Relaxed structures from a DFT study of the reaction O-HfBr3* + H2O + H2O → O-HfBr2(OH)* + HBr + H2O (co-reactant's ligand exchange; following O-H* + HfBr4 → O-HfBr3* + HBr; the grafted Hf is bonded to one O and one OH of the surface) on α-cristobalite SiO2(101) with 4.9 single silanols per nm²

They can include metastable forms and reference structures, such as a clean host or a free molecule. Learned potentials proposed many of the starting structures, and made any amorphous part.

A slab (Br3H19HfO66Si32), relaxed in r2SCAN+rVV10 with the first 40 atoms held:
121
Lattice="12.8567 0 0 -2.0524 12.6918 0 0 0 25" pbc="T T F"
H 7.08 2.814 6
H 3.353 5.987 6
H -0.375 9.16 6
H 8.755 12.333 6
H 1.73 0.184 6.474
H 10.859 3.357 6.474
H 7.132 6.53 6.474
H 3.405 9.703 6.474
O 5.86 1.102 7.332
O 2.133 4.275 7.332
O 11.262 7.448 7.332
O 7.535 10.621 7.332
Si 6.589 2.542 7.355
Si 2.862 5.715 7.355
Si -0.866 8.888 7.355
Si 8.264 12.061 7.355
Si 2.254 0.295 7.843
O 9.267 0.518 7.774
Si 11.383 3.467 7.843
O 5.539 3.691 7.774
Si 7.656 6.64 7.843
O 1.812 6.864 7.774
Si 3.929 9.813 7.843
O 10.941 10.037 7.774
O 0 2.816 7.898
O 9.129 5.989 7.898
O 5.402 9.162 7.898
O 1.675 12.335 7.898
Si 5.232 0.017 8.345
O 2.383 1.84 8.29
Si 1.505 3.19 8.345
O 11.512 5.013 8.29
Si 10.634 6.363 8.345
O 7.785 8.186 8.29
Si 6.907 9.536 8.345
O 4.058 11.358 8.29
O 7.806 2.577 8.414
O 4.078 5.75 8.414
O 0.351 8.923 8.414
O 9.481 12.096 8.414
Si 1.647 8.064 8.847
Si 9.105 1.719 8.857
O 10.407 2.675 8.864
Si 5.377 4.89 8.853
O 6.678 5.849 8.864
O 2.954 9.015 8.866
Si 10.786 11.239 8.853
O -0.775 12.201 8.861
O 5.226 0.676 9.821
O 1.521 3.858 9.805
O 10.636 7.006 9.827
O 6.94 10.155 9.834
O 5.191 4.297 10.344
O 1.409 7.482 10.332
O 8.925 1.151 10.363
O 10.65 10.66 10.356
O 0.063 2.194 11.216
Si 0.843 3.613 11.24
O 1.755 11.699 11.246
Si 4.573 0.434 11.276
O 9.207 5.34 11.259
Si 9.99 6.758 11.281
O 5.502 8.515 11.304
Si 6.295 9.922 11.289
O -0.18 4.814 11.573
O 5.276 11.136 11.601
O 3.568 1.63 11.671
O 8.975 7.963 11.653
Si 9.415 1.355 11.897
Si 5.671 4.511 11.878
Si 1.92 7.677 11.853
Si -1.729 10.904 11.889
O 3.389 7.024 12.01
O 10.889 0.753 12.141
O 7.141 3.9 12.125
O 5.798 6.082 12.224
O 2.08 9.24 12.223
O -0.268 10.295 12.201
O -1.626 12.476 12.23
O 9.514 2.916 12.289
O 2.013 3.65 12.345
Si 4.915 7.42 12.343
O 5.773 0.428 12.366
Si 12.437 1.15 12.365
Si 8.679 4.296 12.39
O 11.156 6.79 12.398
O 7.459 9.961 12.411
Si 1.298 10.645 12.396
Si -0.387 5.915 12.747
Si 5.034 12.274 12.719
Si 3.316 2.797 12.778
O 4.614 3.761 12.842
O 0.891 6.903 12.832
Si 8.803 9.124 12.768
O 10.049 10.144 12.821
O 8.376 0.542 12.85
O -0.187 1.837 13.822
O 1.717 11.306 13.813
O 8.876 4.988 13.852
O 5.056 8.012 13.854
O 4.69 11.497 14.146
H 0.713 1.786 14.18
O 2.874 2.199 14.214
H 9.775 4.966 14.206
O -0.732 5.177 14.154
H -0.345 4.309 14.315
O 8.592 8.498 14.257
H 8.612 7.54 14.353
H 4.231 8.12 14.371
H 5.422 10.94 14.544
H 3.562 1.885 14.825
H 5.953 9.054 14.903
H 7.236 9.748 15.351
O 6.274 9.836 15.408
Hf 2.739 11.469 15.45
Br 5.563 1.274 15.722
Br 2.789 8.906 15.817
H 5.134 10.579 16.709
O 4.45 11.241 16.936
Br 0.856 11.838 17.037
H 4.895 12.082 17.104

A slab (Br3H19HfO66Si32), relaxed in r2SCAN+rVV10 with the first 40 atoms held:
121
Lattice="12.8567 0 0 -2.0524 12.6918 0 0 0 25" pbc="T T F"
H 7.08 2.814 6
H 3.353 5.987 6
H -0.375 9.16 6
H 8.755 12.333 6
H 1.73 0.184 6.474
H 10.859 3.357 6.474
H 7.132 6.53 6.474
H 3.405 9.703 6.474
O 5.86 1.102 7.332
O 2.133 4.275 7.332
O 11.262 7.448 7.332
O 7.535 10.621 7.332
Si 6.589 2.542 7.355
Si 2.862 5.715 7.355
Si -0.866 8.888 7.355
Si 8.264 12.061 7.355
Si 2.254 0.295 7.843
O 9.267 0.518 7.774
Si 11.383 3.467 7.843
O 5.539 3.691 7.774
Si 7.656 6.64 7.843
O 1.812 6.864 7.774
Si 3.929 9.813 7.843
O 10.941 10.037 7.774
O 0 2.816 7.898
O 9.129 5.989 7.898
O 5.402 9.162 7.898
O 1.675 12.335 7.898
Si 5.232 0.017 8.345
O 2.383 1.84 8.29
Si 1.505 3.19 8.345
O 11.512 5.013 8.29
Si 10.634 6.363 8.345
O 7.785 8.186 8.29
Si 6.907 9.536 8.345
O 4.058 11.358 8.29
O 7.806 2.577 8.414
O 4.078 5.75 8.414
O 0.351 8.923 8.414
O 9.481 12.096 8.414
Si 1.647 8.064 8.848
Si 9.106 1.719 8.857
O 10.407 2.675 8.864
Si 5.377 4.889 8.853
O 6.677 5.849 8.864
O 2.954 9.016 8.865
Si 10.786 11.239 8.853
O -0.776 12.201 8.861
O 5.225 0.672 9.824
O 1.516 3.863 9.802
O 10.636 7.006 9.827
O 6.942 10.158 9.833
O 5.189 4.292 10.342
O 1.417 7.482 10.333
O 8.927 1.153 10.365
O 10.647 10.658 10.354
O 0.059 2.205 11.219
Si 0.837 3.625 11.238
Si 4.567 0.439 11.278
O 9.198 5.345 11.258
Si 9.985 6.762 11.279
O 5.494 8.518 11.293
Si 6.291 9.923 11.285
O 1.733 11.715 11.255
O -0.186 4.826 11.57
O 8.971 7.969 11.646
O 5.274 11.137 11.601
O 3.574 1.646 11.668
Si 9.415 1.361 11.9
Si 5.666 4.512 11.875
Si 1.919 7.69 11.857
Si -1.738 10.909 11.888
O 3.388 7.039 12.029
O 10.888 0.761 12.149
O 7.135 3.9 12.127
O 5.798 6.086 12.207
O 2.073 9.258 12.208
O -0.282 10.295 12.211
O -1.629 12.482 12.219
O 9.51 2.923 12.289
O 2.011 3.668 12.338
Si 4.92 7.424 12.339
O 5.767 0.417 12.37
Si 12.438 1.158 12.368
Si 8.673 4.301 12.39
O 11.147 6.796 12.4
O 7.448 9.957 12.415
Si 1.282 10.654 12.402
Si -0.391 5.926 12.746
Si 5.036 12.276 12.718
O 8.373 0.546 12.85
Si 3.309 2.811 12.775
O 4.607 3.775 12.845
O 0.883 6.918 12.829
Si 8.798 9.126 12.766
O 10.035 10.156 12.819
O -0.175 1.835 13.826
O 5.087 8.013 13.85
O 1.695 11.316 13.823
O 8.868 4.996 13.851
H 0.733 1.802 14.166
O 2.851 2.208 14.205
H 9.765 4.966 14.21
O -0.734 5.188 14.154
O 4.71 11.484 14.15
H -0.333 4.329 14.325
H 8.62 7.535 14.344
O 8.594 8.494 14.253
H 4.258 8.111 14.371
H 5.458 10.93 14.526
H 3.541 1.861 14.799
H 5.98 9.042 14.85
H 7.253 9.742 15.353
O 6.288 9.82 15.376
Hf 2.787 11.442 15.42
Br 2.682 8.809 15.645
Br 5.507 1.244 15.662
H 5.211 10.502 16.566
O 4.47 11.056 16.91
Br 1.074 11.671 17.227
H 4.137 10.612 17.699

A slab (Br3H19HfO66Si32), relaxed in r2SCAN+rVV10 with the first 40 atoms held:
121
Lattice="12.8567 0 0 -2.0524 12.6918 0 0 0 25" pbc="T T F"
H 7.08 2.814 6
H 3.353 5.987 6
H -0.375 9.16 6
H 8.755 12.333 6
H 1.73 0.184 6.474
H 10.859 3.357 6.474
H 7.132 6.53 6.474
H 3.405 9.703 6.474
O 5.86 1.102 7.332
O 2.133 4.275 7.332
O 11.262 7.448 7.332
O 7.535 10.621 7.332
Si 6.589 2.542 7.355
Si 2.862 5.715 7.355
Si -0.866 8.888 7.355
Si 8.264 12.061 7.355
Si 2.254 0.295 7.843
O 9.267 0.518 7.774
Si 11.383 3.467 7.843
O 5.539 3.691 7.774
Si 7.656 6.64 7.843
O 1.812 6.864 7.774
Si 3.929 9.813 7.843
O 10.941 10.037 7.774
O 0 2.816 7.898
O 9.129 5.989 7.898
O 5.402 9.162 7.898
O 1.675 12.335 7.898
Si 5.232 0.017 8.345
O 2.383 1.84 8.29
Si 1.505 3.19 8.345
O 11.512 5.013 8.29
Si 10.634 6.363 8.345
O 7.785 8.186 8.29
Si 6.907 9.536 8.345
O 4.058 11.358 8.29
O 7.806 2.577 8.414
O 4.078 5.75 8.414
O 0.351 8.923 8.414
O 9.481 12.096 8.414
Si 1.645 8.064 8.846
Si 9.105 1.718 8.859
O 10.407 2.673 8.865
Si 5.378 4.893 8.857
O 6.681 5.847 8.863
O 2.954 9.014 8.866
Si 10.785 11.237 8.856
O -0.776 12.2 8.861
O 5.209 0.656 9.829
O 1.52 3.842 9.814
O 10.622 6.999 9.831
O 6.997 10.188 9.812
O 1.392 7.477 10.326
O 8.91 1.148 10.364
O 5.192 4.35 10.369
O 10.651 10.654 10.359
O 5.541 8.47 11.136
O 0.057 2.175 11.223
Si 0.838 3.593 11.248
Si 6.303 9.896 11.227
Si 4.564 0.423 11.289
O 9.237 5.305 11.281
Si 9.991 6.741 11.291
O 1.71 11.709 11.297
O 5.246 11.083 11.518
O -0.187 4.795 11.579
O 3.594 1.646 11.685
O 8.958 7.926 11.68
Si 1.913 7.675 11.842
Si 9.383 1.319 11.907
Si 5.653 4.563 11.91
Si -1.756 10.884 11.904
O 3.396 7.047 11.97
O 10.869 0.744 12.139
O 7.121 3.952 12.161
O 2.057 9.237 12.215
O -0.298 10.279 12.242
O -1.655 12.456 12.249
O 9.449 2.873 12.334
O 5.767 6.128 12.311
Si 4.914 7.493 12.268
O 5.782 0.386 12.358
Si 12.416 1.135 12.372
O 1.999 3.628 12.365
Si 8.673 4.287 12.42
O 11.17 6.793 12.396
O 7.416 9.93 12.397
Si 1.268 10.632 12.435
Si -0.381 5.905 12.746
Si 5.022 12.188 12.672
O 8.363 0.45 12.835
Si 3.32 2.804 12.794
O 0.908 6.88 12.827
Si 8.759 9.101 12.78
O 10.008 10.119 12.818
O 4.595 3.796 12.859
O 5.046 8.355 13.649
O -0.213 1.825 13.829
O 8.896 4.983 13.876
H 4.989 10.343 13.943
O 1.7 11.236 13.873
O 4.673 11.267 14.028
H 0.678 1.756 14.2
O 2.905 2.193 14.234
H 9.799 4.955 14.219
O -0.733 5.177 14.157
H -0.34 4.315 14.33
H 4.319 8.264 14.3
O 8.5 8.481 14.266
H 8.651 7.536 14.379
H 3.604 1.834 14.804
Hf 2.795 11.351 15.477
Br 5.674 1.133 15.584
H 7.067 9.185 15.568
Br 2.829 8.765 15.803
H 5.863 8.442 16.148
O 6.363 9.26 16.234
H 5.283 10.439 16.608
O 4.577 11.116 16.819
H 5.022 11.951 17.007
Br 1.005 11.745 17.152

A slab (Br3H19HfO66Si32), relaxed in r2SCAN+rVV10 with the first 40 atoms held:
121
Lattice="12.8567 0 0 -2.0524 12.6918 0 0 0 25" pbc="T T F"
H 7.08 2.814 6
H 3.353 5.987 6
H -0.375 9.16 6
H 8.755 12.333 6
H 1.73 0.184 6.474
H 10.859 3.357 6.474
H 7.132 6.53 6.474
H 3.405 9.703 6.474
O 5.86 1.102 7.332
O 2.133 4.275 7.332
O 11.262 7.448 7.332
O 7.535 10.621 7.332
Si 6.589 2.542 7.355
Si 2.862 5.715 7.355
Si -0.866 8.888 7.355
Si 8.264 12.061 7.355
Si 2.254 0.294 7.843
O 9.266 0.518 7.774
Si 11.383 3.467 7.843
O 5.539 3.691 7.774
Si 7.656 6.64 7.843
O 1.812 6.864 7.774
Si 3.929 9.813 7.843
O 10.942 10.037 7.774
O 0 2.816 7.898
O 9.129 5.989 7.898
O 5.402 9.162 7.898
O 1.675 12.335 7.898
Si 5.232 0.017 8.345
O 2.383 1.84 8.29
Si 1.505 3.19 8.345
O 11.512 5.013 8.29
Si 10.634 6.363 8.345
O 7.785 8.186 8.29
Si 6.907 9.536 8.345
O 4.058 11.358 8.29
O 7.806 2.577 8.414
O 4.078 5.75 8.414
O 0.351 8.923 8.414
O 9.48 12.096 8.414
Si 1.647 8.064 8.847
Si 9.106 1.719 8.857
O 10.407 2.675 8.864
Si 5.377 4.89 8.853
O 6.678 5.849 8.864
O 2.954 9.016 8.866
Si 10.786 11.238 8.852
O -0.777 12.201 8.861
O 5.228 0.68 9.819
O 1.515 3.855 9.808
O 10.636 7.007 9.826
O 6.942 10.158 9.833
O 5.191 4.298 10.346
O 1.414 7.481 10.331
O 8.927 1.151 10.365
O 10.65 10.65 10.351
O 0.056 2.207 11.238
Si 0.842 3.622 11.249
O 1.747 11.711 11.238
Si 4.572 0.441 11.272
O 9.211 5.341 11.261
Si 9.989 6.762 11.28
O 5.506 8.518 11.303
Si 6.297 9.927 11.288
O -0.173 4.83 11.584
O 8.972 7.966 11.65
O 5.275 11.139 11.6
O 3.571 1.641 11.668
Si 1.928 7.687 11.849
Si 9.417 1.354 11.899
Si 5.675 4.515 11.877
Si -1.727 10.9 11.882
O 3.395 7.03 12.013
O 10.888 0.749 12.147
O 7.145 3.902 12.123
O 5.803 6.086 12.222
O 2.091 9.252 12.206
O -0.266 10.291 12.197
O -1.623 12.474 12.208
O 9.516 2.916 12.289
O 2.017 3.66 12.35
Si 4.922 7.424 12.343
O 5.77 0.43 12.365
Si 12.438 1.144 12.374
Si 8.683 4.296 12.39
O 11.155 6.802 12.398
O 7.461 9.968 12.411
Si 1.299 10.65 12.385
Si 5.032 12.276 12.718
Si 3.32 2.805 12.778
O 4.619 3.767 12.846
Si -0.383 5.937 12.751
O 0.896 6.925 12.833
Si 8.803 9.126 12.767
O 10.052 10.143 12.819
O 8.373 0.545 12.851
O -0.181 1.794 13.844
O 1.718 11.31 13.803
O 8.879 4.987 13.853
O 5.066 8.018 13.854
O 4.686 11.5 14.145
H 0.722 1.752 14.191
O 2.881 2.202 14.214
H 9.774 4.951 14.216
O -0.732 5.22 14.167
O 8.586 8.499 14.253
H -0.259 4.416 14.403
H 8.64 7.543 14.355
H 4.24 8.125 14.371
H 5.419 10.947 14.545
H 3.57 1.887 14.822
H 5.963 9.059 14.9
O 6.272 9.84 15.413
H 7.236 9.761 15.372
Hf 2.731 11.464 15.444
Br 5.557 1.265 15.738
Br 2.775 8.897 15.797
H 5.125 10.568 16.701
O 4.435 11.223 16.935
Br 0.834 11.825 17.018
H 4.876 12.064 17.116

A slab (Br2H16HfO65Si32), relaxed in r2SCAN+rVV10 with the first 40 atoms held:
116
Lattice="12.8567 0 0 -2.0524 12.6918 0 0 0 25" pbc="T T F"
H 7.08 2.814 6
H 3.353 5.987 6
H -0.375 9.16 6
H 8.755 12.333 6
H 1.73 0.184 6.474
H 10.859 3.357 6.474
H 7.132 6.53 6.474
H 3.405 9.703 6.474
O 5.86 1.102 7.332
O 2.133 4.275 7.332
O 11.262 7.448 7.332
O 7.535 10.621 7.332
Si 6.589 2.542 7.355
Si 2.862 5.715 7.355
Si -0.866 8.888 7.355
Si 8.264 12.061 7.355
Si 2.254 0.295 7.843
O 9.267 0.518 7.774
Si 11.383 3.467 7.843
O 5.539 3.691 7.774
Si 7.656 6.64 7.843
O 1.812 6.864 7.774
Si 3.929 9.813 7.843
O 10.941 10.037 7.774
O 0 2.816 7.898
O 9.129 5.989 7.898
O 5.402 9.162 7.898
O 1.675 12.335 7.898
Si 5.232 0.017 8.345
O 2.383 1.84 8.29
Si 1.505 3.19 8.345
O 11.512 5.013 8.29
Si 10.634 6.363 8.345
O 7.785 8.186 8.29
Si 6.907 9.536 8.345
O 4.058 11.358 8.29
O 7.806 2.577 8.414
O 4.078 5.75 8.414
O 0.351 8.923 8.414
O 9.481 12.096 8.414
Si 1.645 8.061 8.845
Si 9.106 1.719 8.854
O 10.408 2.674 8.865
Si 5.378 4.894 8.854
O 6.681 5.847 8.863
O 2.951 9.016 8.866
Si 10.783 11.238 8.853
O -0.774 12.197 8.862
O 5.231 0.666 9.825
O 1.533 3.833 9.82
O 10.651 7.005 9.823
O 6.94 10.165 9.833
O 1.407 7.446 10.316
O 8.921 1.148 10.359
O 5.19 4.345 10.363
O 10.619 10.661 10.35
O 0.089 2.157 11.232
O 5.515 8.476 11.238
Si 4.578 0.417 11.277
Si 0.866 3.578 11.261
O 9.238 5.326 11.254
Si 10.006 6.755 11.277
Si 6.313 9.883 11.289
O 1.769 11.679 11.256
O -0.162 4.774 11.596
O 8.981 7.949 11.631
O 5.277 11.081 11.646
O 3.575 1.61 11.674
Si 1.93 7.635 11.832
Si 9.423 1.35 11.888
Si 5.675 4.537 11.898
Si -1.749 10.87 11.883
O 3.403 6.993 11.991
O 10.893 0.739 12.122
O 7.149 3.921 12.116
O -0.281 10.244 12.129
O 2.084 9.202 12.181
O 9.514 2.907 12.29
O 5.779 6.091 12.335
Si 4.91 7.453 12.339
O -1.625 12.437 12.252
O 5.785 0.423 12.365
Si 12.443 1.115 12.374
O 2.027 3.607 12.382
Si 8.692 4.296 12.385
O 11.18 6.778 12.386
O 7.46 9.904 12.42
Si 1.277 10.588 12.356
Si 5.048 12.261 12.709
O 8.375 0.542 12.84
Si 3.345 2.768 12.798
O 4.641 3.737 12.847
Si -0.376 5.893 12.751
O 0.914 6.87 12.83
Si 8.81 9.074 12.795
O 10.046 10.112 12.826
O 5.037 8.276 13.734
O -0.203 1.8 13.835
O 1.645 11.177 13.813
O 8.86 4.975 13.853
H 0.665 1.687 14.246
O 2.999 2.156 14.25
H 9.76 5.031 14.203
O -0.729 5.176 14.166
O 4.669 11.57 14.182
H -0.349 4.309 14.34
H 8.404 7.488 14.316
O 8.696 8.402 14.255
H 5.123 10.74 14.398
H 4.598 7.996 14.542
H 3.73 1.777 14.777
H 5.946 1.359 15.251
O 5.138 0.862 15.392
Hf 2.614 11.663 15.399
Br 3.807 9.746 16.562
Br 0.692 11.887 16.963

A slab (Br2H16HfO65Si32), relaxed in r2SCAN+rVV10 with the first 40 atoms held:
116
Lattice="12.8567 0 0 -2.0524 12.6918 0 0 0 25" pbc="T T F"
H 7.08 2.814 6
H 3.353 5.987 6
H -0.375 9.16 6
H 8.755 12.333 6
H 1.73 0.184 6.474
H 10.859 3.357 6.474
H 7.132 6.53 6.474
H 3.405 9.703 6.474
O 5.86 1.102 7.332
O 2.133 4.275 7.332
O 11.262 7.448 7.332
O 7.535 10.621 7.332
Si 6.589 2.542 7.355
Si 2.862 5.715 7.355
Si -0.866 8.888 7.355
Si 8.264 12.061 7.355
Si 2.254 0.295 7.843
O 9.267 0.518 7.774
Si 11.383 3.467 7.843
O 5.539 3.691 7.774
Si 7.656 6.64 7.843
O 1.812 6.864 7.774
Si 3.929 9.813 7.843
O 10.941 10.037 7.774
O 0 2.816 7.898
O 9.129 5.989 7.898
O 5.402 9.162 7.898
O 1.675 12.335 7.898
Si 5.232 0.017 8.345
O 2.383 1.84 8.29
Si 1.505 3.19 8.345
O 11.512 5.013 8.29
Si 10.634 6.363 8.345
O 7.785 8.186 8.29
Si 6.907 9.536 8.345
O 4.058 11.358 8.29
O 7.806 2.577 8.414
O 4.078 5.75 8.414
O 0.351 8.923 8.414
O 9.481 12.096 8.414
Si 1.647 8.063 8.846
Si 9.105 1.719 8.855
O 10.407 2.673 8.865
Si 5.377 4.895 8.856
O 6.683 5.845 8.863
O 2.951 9.018 8.866
Si 10.782 11.239 8.851
O -0.774 12.196 8.862
O 5.235 0.651 9.835
O 1.531 3.836 9.818
O 10.634 6.998 9.829
O 6.97 10.168 9.824
O 1.419 7.462 10.326
O 10.608 10.663 10.348
O 8.914 1.143 10.357
O 5.178 4.358 10.368
O 0.066 2.168 11.218
O 5.514 8.463 11.188
Si 4.573 0.408 11.284
Si 0.853 3.583 11.254
O 9.234 5.325 11.288
Si 9.995 6.757 11.29
Si 6.303 9.874 11.255
O 1.723 11.691 11.253
O -0.164 4.787 11.59
O 8.975 7.958 11.646
O 5.263 11.08 11.562
O 3.596 1.624 11.677
Si 1.923 7.657 11.848
Si 9.402 1.337 11.891
Si 5.663 4.558 11.903
Si 11.082 10.882 11.882
O 3.4 7.037 12.035
O 10.878 0.738 12.126
O 7.128 3.925 12.111
O -0.313 10.243 12.141
O 2.063 9.226 12.208
O -1.636 12.45 12.243
O 9.481 2.892 12.298
O 5.777 6.114 12.333
Si 4.92 7.483 12.342
O 5.76 0.361 12.396
Si 12.426 1.126 12.364
O 2.01 3.595 12.379
Si 8.67 4.287 12.406
O 11.179 6.789 12.389
O 7.423 9.899 12.415
Si 1.238 10.606 12.359
Si 5.045 12.213 12.681
O 8.363 0.498 12.828
Si 3.343 2.782 12.793
Si -0.381 5.899 12.751
O 0.905 6.884 12.835
Si 8.785 9.092 12.798
O 10.014 10.137 12.827
O 4.616 3.773 12.852
O 5.116 8.304 13.726
O -0.213 1.819 13.821
O 1.598 11.219 13.816
O 8.814 4.944 13.882
H 5.158 10.496 14.14
O 4.712 11.361 14.089
H 0.667 1.733 14.212
O 2.975 2.157 14.24
H 9.705 5.065 14.231
O -0.715 5.172 14.165
H -0.394 4.272 14.293
O 8.694 8.453 14.275
H 8.13 7.687 14.406
H 4.436 8.455 14.41
H 3.688 1.844 14.819
Hf 2.764 11.273 15.339
O 3.619 9.511 15.619
Br 5.569 0.94 15.965
H 3.328 8.96 16.352
Br 1.133 10.964 17.199

A slab (Br2H16HfO65Si32), relaxed in r2SCAN+rVV10 with the first 40 atoms held:
116
Lattice="12.8567 0 0 -2.0524 12.6918 0 0 0 25" pbc="T T F"
H 7.08 2.814 6
H 3.353 5.987 6
H -0.375 9.16 6
H 8.755 12.333 6
H 1.73 0.184 6.474
H 10.859 3.357 6.474
H 7.132 6.53 6.474
H 3.405 9.703 6.474
O 5.86 1.102 7.332
O 2.133 4.275 7.332
O 11.262 7.448 7.332
O 7.535 10.621 7.332
Si 6.589 2.542 7.355
Si 2.862 5.715 7.355
Si -0.866 8.888 7.355
Si 8.264 12.061 7.355
Si 2.254 0.295 7.843
O 9.267 0.518 7.774
Si 11.383 3.467 7.843
O 5.539 3.691 7.774
Si 7.656 6.64 7.843
O 1.812 6.864 7.774
Si 3.929 9.813 7.843
O 10.941 10.037 7.774
O 0 2.816 7.898
O 9.129 5.989 7.898
O 5.402 9.162 7.898
O 1.675 12.335 7.898
Si 5.232 0.017 8.345
O 2.383 1.84 8.29
Si 1.505 3.19 8.345
O 11.512 5.013 8.29
Si 10.634 6.363 8.345
O 7.785 8.186 8.29
Si 6.907 9.536 8.345
O 4.058 11.358 8.29
O 7.806 2.577 8.414
O 4.078 5.75 8.414
O 0.351 8.923 8.414
O 9.481 12.096 8.414
Si 1.645 8.062 8.845
Si 9.106 1.719 8.854
O 10.407 2.674 8.865
Si 5.378 4.894 8.854
O 6.681 5.848 8.863
O 2.951 9.016 8.866
Si 10.783 11.238 8.852
O -0.774 12.197 8.862
O 5.233 0.667 9.824
O 1.534 3.832 9.821
O 10.648 7.003 9.824
O 6.941 10.166 9.832
O 1.409 7.447 10.317
O 10.618 10.661 10.35
O 8.919 1.145 10.357
O 5.19 4.344 10.362
O 0.084 2.159 11.231
O 5.516 8.476 11.235
Si 4.578 0.416 11.275
Si 0.866 3.577 11.262
O 9.237 5.327 11.264
Si 10.006 6.756 11.28
Si 6.312 9.884 11.287
O 1.767 11.679 11.25
O -0.159 4.777 11.596
O 8.983 7.952 11.635
O 5.275 11.081 11.643
O 3.576 1.611 11.671
Si 1.931 7.638 11.833
Si 9.421 1.347 11.886
Si 5.675 4.536 11.896
Si -1.748 10.871 11.882
O 3.404 6.996 11.995
O 10.891 0.734 12.118
O 7.147 3.916 12.114
O -0.281 10.244 12.127
O 2.085 9.205 12.183
O -1.623 12.439 12.248
O 9.513 2.904 12.285
O 5.781 6.091 12.33
Si 4.913 7.453 12.337
O 5.782 0.419 12.366
Si 12.44 1.114 12.371
O 2.024 3.6 12.386
Si 8.69 4.291 12.388
O 11.183 6.779 12.386
O 7.458 9.904 12.42
Si 1.276 10.591 12.353
Si 5.046 12.259 12.708
O 8.373 0.54 12.839
Si 3.346 2.766 12.798
O 4.638 3.741 12.845
Si -0.374 5.894 12.751
O 0.915 6.873 12.831
Si 8.81 9.079 12.796
O 10.047 10.117 12.827
O 5.049 8.275 13.733
O -0.21 1.797 13.833
O 1.641 11.185 13.808
O 8.849 4.958 13.862
H 0.655 1.679 14.248
O 3.01 2.149 14.25
H 9.749 5.039 14.207
O -0.724 5.177 14.167
O 4.671 11.561 14.18
H -0.351 4.305 14.335
H 8.341 7.528 14.335
O 8.705 8.414 14.26
H 5.127 10.729 14.385
H 4.59 8.01 14.536
H 3.743 1.771 14.775
O 5.137 0.846 15.411
H 5.948 1.354 15.354
Hf 2.615 11.648 15.398
Br 3.805 9.719 16.546
Br 0.695 11.843 16.97

A slab (Br2H16HfO65Si32), relaxed in r2SCAN+rVV10 with the first 40 atoms held:
116
Lattice="12.8567 0 0 -2.0524 12.6918 0 0 0 25" pbc="T T F"
H 7.08 2.814 6
H 3.353 5.987 6
H -0.375 9.16 6
H 8.755 12.333 6
H 1.73 0.184 6.474
H 10.859 3.357 6.474
H 7.132 6.53 6.474
H 3.405 9.703 6.474
O 5.86 1.102 7.332
O 2.133 4.275 7.332
O 11.262 7.448 7.332
O 7.535 10.621 7.332
Si 6.589 2.542 7.355
Si 2.862 5.715 7.355
Si -0.866 8.888 7.355
Si 8.264 12.061 7.355
Si 2.254 0.294 7.843
O 9.266 0.518 7.774
Si 11.383 3.467 7.843
O 5.539 3.691 7.774
Si 7.656 6.64 7.843
O 1.812 6.864 7.774
Si 3.929 9.813 7.843
O 10.942 10.037 7.774
O 0 2.816 7.898
O 9.129 5.989 7.898
O 5.402 9.162 7.898
O 1.675 12.335 7.898
Si 5.232 0.017 8.345
O 2.383 1.84 8.29
Si 1.505 3.19 8.345
O 11.512 5.013 8.29
Si 10.634 6.363 8.345
O 7.785 8.186 8.29
Si 6.907 9.536 8.345
O 4.058 11.358 8.29
O 7.806 2.577 8.414
O 4.078 5.75 8.414
O 0.351 8.923 8.414
O 9.48 12.096 8.414
Si 1.649 8.063 8.847
Si 9.107 1.72 8.851
O 10.408 2.675 8.864
Si 5.377 4.892 8.851
O 6.678 5.848 8.864
O 2.95 9.022 8.865
Si 10.783 11.238 8.852
O -0.774 12.196 8.862
O 5.237 0.661 9.83
O 1.527 3.848 9.813
O 10.628 7.012 9.823
O 6.935 10.161 9.831
O 5.18 4.304 10.341
O 1.449 7.461 10.331
O 8.932 1.141 10.352
O 10.62 10.662 10.352
O 0.07 2.203 11.236
Si 4.566 0.448 11.279
Si 0.853 3.62 11.255
O 9.195 5.391 11.3
Si 9.982 6.806 11.288
O 5.447 8.55 11.295
Si 6.28 9.933 11.281
O 1.732 11.723 11.269
O 3.578 1.662 11.65
O -0.16 4.829 11.586
O 8.981 8.027 11.633
O 5.276 11.174 11.584
Si 9.436 1.386 11.874
Si 5.685 4.535 11.864
Si 1.947 7.67 11.855
Si -1.757 10.898 11.883
O 10.894 0.758 12.136
O 7.144 3.889 12.084
O 3.413 7.043 12.087
O 9.542 2.95 12.228
O 5.823 6.105 12.201
O 2.087 9.247 12.187
O -0.295 10.262 12.153
O -1.618 12.471 12.218
O 5.75 0.441 12.397
Si 12.444 1.144 12.37
O 2.018 3.646 12.373
Si 8.673 4.307 12.391
O 11.171 6.828 12.382
Si 4.95 7.447 12.386
O 7.424 9.971 12.419
Si 1.26 10.621 12.361
Si -0.386 5.943 12.746
Si 5.054 12.327 12.68
O 8.372 0.606 12.832
Si 3.344 2.816 12.776
O 4.63 3.791 12.84
O 0.9 6.926 12.834
Si 8.779 9.148 12.797
O 10.03 10.167 12.84
O -0.185 1.806 13.838
O 1.64 11.216 13.823
O 8.788 4.907 13.888
O 5.244 7.99 13.877
O 4.73 11.559 14.134
H 0.708 1.747 14.204
O 2.97 2.179 14.216
H 9.668 5.102 14.232
O -0.73 5.226 14.161
H -0.358 4.355 14.334
O 8.643 8.504 14.269
H 7.876 7.949 14.438
H 4.64 8.549 14.404
H 5.373 10.897 14.425
H 3.67 1.86 14.805
Hf 2.779 11.263 15.366
O 3.868 9.622 15.589
Br 5.373 0.922 16.168
H 3.658 9.01 16.301
Br 1.173 10.633 17.161
